Relaxed structures: Hg0.3125Mg0.6875Te/MgTe on Hg0.625Zn0.375Te(001)

Each layer is strained to the substrate's lattice, and an alloy is one quasirandom cell.

Bulk Hg0.3125Mg0.6875Te, strained in its (001) plane (5 Hg, 11 Mg and 16 Te atoms), relaxed in r2SCAN+rVV10:
32
Lattice="9.0071 0 0 0 9.0071 0 0 0 13.2411" pbc="T T T"
Mg 4.484 4.517 0.829
Hg 8.997 4.505 0.828
Hg 0.018 8.984 0.824
Hg 4.506 9.005 0.829
Te 2.276 4.512 2.504
Te 6.714 4.524 2.491
Te 2.256 9.005 2.538
Te 6.767 8.959 2.517
Mg 2.235 2.271 4.135
Hg 6.752 2.239 4.164
Mg 2.237 6.744 4.156
Mg 6.744 6.728 4.177
Te 0.037 2.261 5.835
Te 4.451 2.257 5.827
Te 4.493 6.757 5.798
Te 9 6.761 5.799
Mg 4.522 4.516 7.447
Mg 4.528 9.005 7.441
Mg 9.002 4.524 7.452
Mg 0.003 9.005 7.45
Te 6.763 0.016 9.095
Te 2.26 4.539 9.066
Te 6.759 4.519 9.099
Te 2.268 8.957 9.068
Hg 2.257 2.242 10.739
Mg 6.738 2.268 10.728
Mg 6.741 6.776 10.734
Mg 2.278 6.747 10.753
Te 0.004 6.747 12.345
Te 8.975 2.241 12.387
Te 4.535 2.284 12.416
Te 4.513 6.72 12.389

A superlattice of the two layers (9 Hg, 39 Mg and 48 Te atoms), relaxed in r2SCAN:
96
Lattice="9.0071 0 0 0 9.0071 0 0 0 39.5161" pbc="T T T"
Mg 4.49 4.503 0.84
Hg 9.003 4.502 0.841
Hg 0.019 8.995 0.834
Hg 4.503 9.006 0.831
Te 2.286 4.511 2.522
Te 6.715 4.534 2.501
Te 6.763 8.968 2.525
Te 2.257 0.001 2.557
Mg 2.242 2.271 4.15
Hg 6.749 2.248 4.177
Mg 2.247 6.746 4.167
Mg 6.754 6.737 4.183
Te 0.041 2.262 5.845
Te 4.449 2.257 5.844
Te 4.501 6.758 5.805
Te 9.005 6.761 5.806
Mg 4.519 9.002 7.449
Mg 4.517 4.518 7.453
Mg 9 4.523 7.458
Mg 9.005 9.004 7.455
Te 6.758 0.003 9.097
Te 6.757 4.514 9.101
Te 2.257 4.554 9.068
Te 2.261 8.959 9.071
Hg 2.255 2.251 10.735
Mg 6.741 2.256 10.721
Mg 6.744 6.766 10.741
Mg 2.272 6.756 10.76
Te 0.002 6.752 12.349
Te 8.971 2.247 12.386
Te 4.54 2.286 12.412
Te 4.511 6.713 12.388
Mg 4.486 4.509 14.073
Hg 8.995 4.509 14.077
Hg 0.015 8.99 14.07
Hg 4.507 9.003 14.068
Te 6.708 4.535 15.742
Te 2.281 4.511 15.752
Te 2.257 9.003 15.785
Te 6.763 8.958 15.769
Hg 6.745 2.244 17.411
Mg 2.24 2.267 17.377
Mg 2.245 6.743 17.401
Mg 6.75 6.731 17.434
Te 0.002 6.754 19.047
Te 4.492 6.754 19.049
Te 0.041 2.257 19.075
Te 4.443 2.253 19.079
Mg 0 4.513 20.695
Mg 4.499 4.511 20.695
Mg 0 9.001 20.688
Mg 4.498 8.999 20.691
Te 6.753 0 22.321
Te 2.249 4.508 22.334
Te 6.753 4.506 22.325
Te 2.248 9.004 22.331
Mg 2.25 2.251 23.961
Mg 6.754 2.252 23.957
Mg 2.25 6.757 23.969
Mg 6.753 6.757 23.96
Te 4.503 2.252 25.596
Te 9.004 2.252 25.596
Te 4.504 6.756 25.599
Te 9.003 6.756 25.599
Mg 4.503 0.001 27.232
Mg 9.006 0.001 27.232
Mg 4.503 4.503 27.232
Mg 9.006 4.503 27.231
Te 2.251 0 28.866
Te 6.755 0 28.867
Te 2.251 4.503 28.866
Te 6.755 4.503 28.867
Mg 2.251 2.251 30.501
Mg 6.756 2.251 30.501
Mg 2.251 6.755 30.501
Mg 6.756 6.755 30.501
Te 0 2.249 32.137
Te 4.504 2.251 32.133
Te 0 6.756 32.138
Te 4.504 6.755 32.135
Mg 0 0 33.775
Mg 4.505 0 33.769
Mg 0 4.502 33.77
Mg 4.505 4.502 33.767
Te 2.256 0.001 35.406
Te 6.752 0.001 35.409
Te 2.254 4.499 35.401
Te 6.755 4.5 35.405
Mg 2.264 2.25 37.042
Mg 6.745 2.25 37.045
Mg 2.269 6.753 37.031
Mg 6.743 6.754 37.037
Te 0.006 6.751 38.636
Te 0.003 2.247 38.651
Te 4.503 2.291 38.681
Te 4.503 6.71 38.674
